Relaxed surfaces of Co18Ge3Ag20 (P-3)

Miller indices refer to the conventional cell with roughly a = 5.0 Å, c = 27.3 Å. A slab's termination, or an adsorbate's site, needn't be the most stable one. Unless it was free, the lattice is the bulk crystal's, which may come from another functional.

A (0001) slab with C added as an adsorbate (20 Ag, 1 C, 18 Co and 3 Ge atoms, net moment 32 μB), relaxed in r2SCAN with the first 35 atoms held:
42
Lattice="4.9809 0 0 -2.4905 4.3136 0 0 0 39.458" pbc="T T F"
Ag 1.661 0 5.967
Ag -0.83 1.439 5.967
Ag 1.66 2.875 5.967
Ag 3.319 0.002 8.351
Ag 0.833 1.438 8.351
Ag 3.32 2.873 8.351
Ag -0.821 1.436 10.727
Ag 1.657 2.885 10.727
Ag -0.836 4.306 10.727
Ge 2.49 1.438 13.07
Co 0.044 1.448 13.242
Co -1.259 3.552 13.242
Co 1.214 3.628 13.242
Co 0 2.876 15.25
Co 1.239 0.703 15.262
Co 3.753 0.722 15.262
Co 2.48 2.889 15.262
Co 0 0 17.274
Co 2.49 0 17.274
Co -1.245 2.157 17.274
Co 1.245 2.157 17.274
Co 0.011 1.425 19.286
Co 2.49 1.438 19.298
Co -1.262 3.592 19.286
Co 1.251 3.611 19.286
Co 1.276 0.686 21.306
Co 3.749 0.762 21.306
Co 2.446 2.866 21.306
Ge 0 2.876 21.478
Ag 3.327 0.007 23.821
Ag 0.833 1.429 23.821
Ag 3.311 2.877 23.821
Ag -0.829 1.442 26.21
Ag 1.656 2.874 26.21
Ag -0.827 4.311 26.21
Ag 0.841 1.438 28.559
Ag -1.647 2.869 28.562
Ag 0.832 4.311 28.652
Ge -2.128 4.31 30.842
C 1.033 4.306 31.038
Ag 2.254 1.679 31.237
Ag -0.24 2.633 31.296

A (0001) slab with C added as an adsorbate (20 Ag, 1 C, 18 Co and 3 Ge atoms, net moment 32 μB), relaxed in r2SCAN with the first 35 atoms held:
42
Lattice="4.9809 0 0 -2.4905 4.3136 0 0 0 39.458" pbc="T T F"
Ag 1.661 0 5.967
Ag -0.83 1.439 5.967
Ag 1.66 2.875 5.967
Ag 3.319 0.002 8.351
Ag 0.833 1.438 8.351
Ag 3.32 2.873 8.351
Ag -0.821 1.436 10.727
Ag 1.657 2.885 10.727
Ag -0.836 4.306 10.727
Ge 2.49 1.438 13.07
Co 0.044 1.448 13.242
Co -1.259 3.552 13.242
Co 1.214 3.628 13.242
Co 0 2.876 15.25
Co 1.239 0.703 15.262
Co 3.753 0.722 15.262
Co 2.48 2.889 15.262
Co 0 0 17.274
Co 2.49 0 17.274
Co -1.245 2.157 17.274
Co 1.245 2.157 17.274
Co 0.011 1.425 19.286
Co 2.49 1.438 19.298
Co -1.262 3.592 19.286
Co 1.251 3.611 19.286
Co 1.276 0.686 21.306
Co 3.749 0.762 21.306
Co 2.446 2.866 21.306
Ge 0 2.876 21.478
Ag 3.327 0.007 23.821
Ag 0.833 1.429 23.821
Ag 3.311 2.877 23.821
Ag -0.829 1.442 26.21
Ag 1.656 2.874 26.21
Ag -0.827 4.311 26.21
Ag 0.827 4.311 28.528
Ag 0.833 1.433 28.615
Ag -1.657 2.875 28.615
Ge 2.19 4.304 30.805
Ag 2.585 1.537 31.18
Ag 0.094 2.76 31.185
C -1.248 4.308 31.776

A (0001) slab with CH3 added as an adsorbate (20 Ag, 1 C, 18 Co, 3 Ge and 3 H atoms, net moment 32 μB), relaxed in r2SCAN with the first 35 atoms held:
45
Lattice="4.9809 0 0 -2.4905 4.3136 0 0 0 39.458" pbc="T T F"
Ag 1.661 0 5.967
Ag -0.83 1.439 5.967
Ag 1.66 2.875 5.967
Ag 3.319 0.002 8.351
Ag 0.833 1.438 8.351
Ag 3.32 2.873 8.351
Ag -0.821 1.436 10.727
Ag 1.657 2.885 10.727
Ag -0.836 4.306 10.727
Ge 2.49 1.438 13.07
Co 0.044 1.448 13.242
Co -1.259 3.552 13.242
Co 1.214 3.628 13.242
Co 0 2.876 15.25
Co 1.239 0.703 15.262
Co 3.753 0.722 15.262
Co 2.48 2.889 15.262
Co 0 0 17.274
Co 2.49 0 17.274
Co -1.245 2.157 17.274
Co 1.245 2.157 17.274
Co 0.011 1.425 19.286
Co 2.49 1.438 19.298
Co -1.262 3.592 19.286
Co 1.251 3.611 19.286
Co 1.276 0.686 21.306
Co 3.749 0.762 21.306
Co 2.446 2.866 21.306
Ge 0 2.876 21.478
Ag 3.327 0.007 23.821
Ag 0.833 1.429 23.821
Ag 3.311 2.877 23.821
Ag -0.829 1.442 26.21
Ag 1.656 2.874 26.21
Ag -0.827 4.311 26.21
Ag 3.335 0 28.576
Ag 0.835 1.43 28.578
Ag -1.657 2.881 28.578
Ag 2.506 1.437 30.956
Ag 0.016 2.876 30.953
Ge 0.014 0.002 31.405
C 0.019 0.005 33.437
H 1.046 0.043 33.796
H 4.456 0.872 33.808
H 2.034 3.41 33.803

A (0001) slab (20 Ag, 18 Co and 3 Ge atoms, net moment 32.1 μB), relaxed in r2SCAN with the first 35 atoms held:
41
Lattice="4.9809 0 0 -2.4905 4.3136 0 0 0 39.458" pbc="T T F"
Ag 1.661 0 5.967
Ag -0.83 1.439 5.967
Ag 1.66 2.875 5.967
Ag 3.319 0.002 8.351
Ag 0.833 1.438 8.351
Ag 3.32 2.873 8.351
Ag -0.821 1.436 10.727
Ag 1.657 2.885 10.727
Ag -0.836 4.306 10.727
Ge 2.49 1.438 13.07
Co 0.044 1.448 13.242
Co -1.259 3.552 13.242
Co 1.214 3.628 13.242
Co 0 2.876 15.25
Co 1.239 0.703 15.262
Co 3.753 0.722 15.262
Co 2.48 2.889 15.262
Co 0 0 17.274
Co 2.49 0 17.274
Co -1.245 2.157 17.274
Co 1.245 2.157 17.274
Co 0.011 1.425 19.286
Co 2.49 1.438 19.298
Co -1.262 3.592 19.286
Co 1.251 3.611 19.286
Co 1.276 0.686 21.306
Co 3.749 0.762 21.306
Co 2.446 2.866 21.306
Ge 0 2.876 21.478
Ag 3.327 0.007 23.821
Ag 0.833 1.429 23.821
Ag 3.311 2.877 23.821
Ag -0.829 1.442 26.21
Ag 1.656 2.874 26.21
Ag -0.827 4.311 26.21
Ag 0.822 1.426 28.603
Ag 3.313 2.887 28.603
Ag 0.843 4.313 28.602
Ge 4.979 0 30.954
Ag 2.489 1.438 31.034
Ag -0.001 2.875 31.033
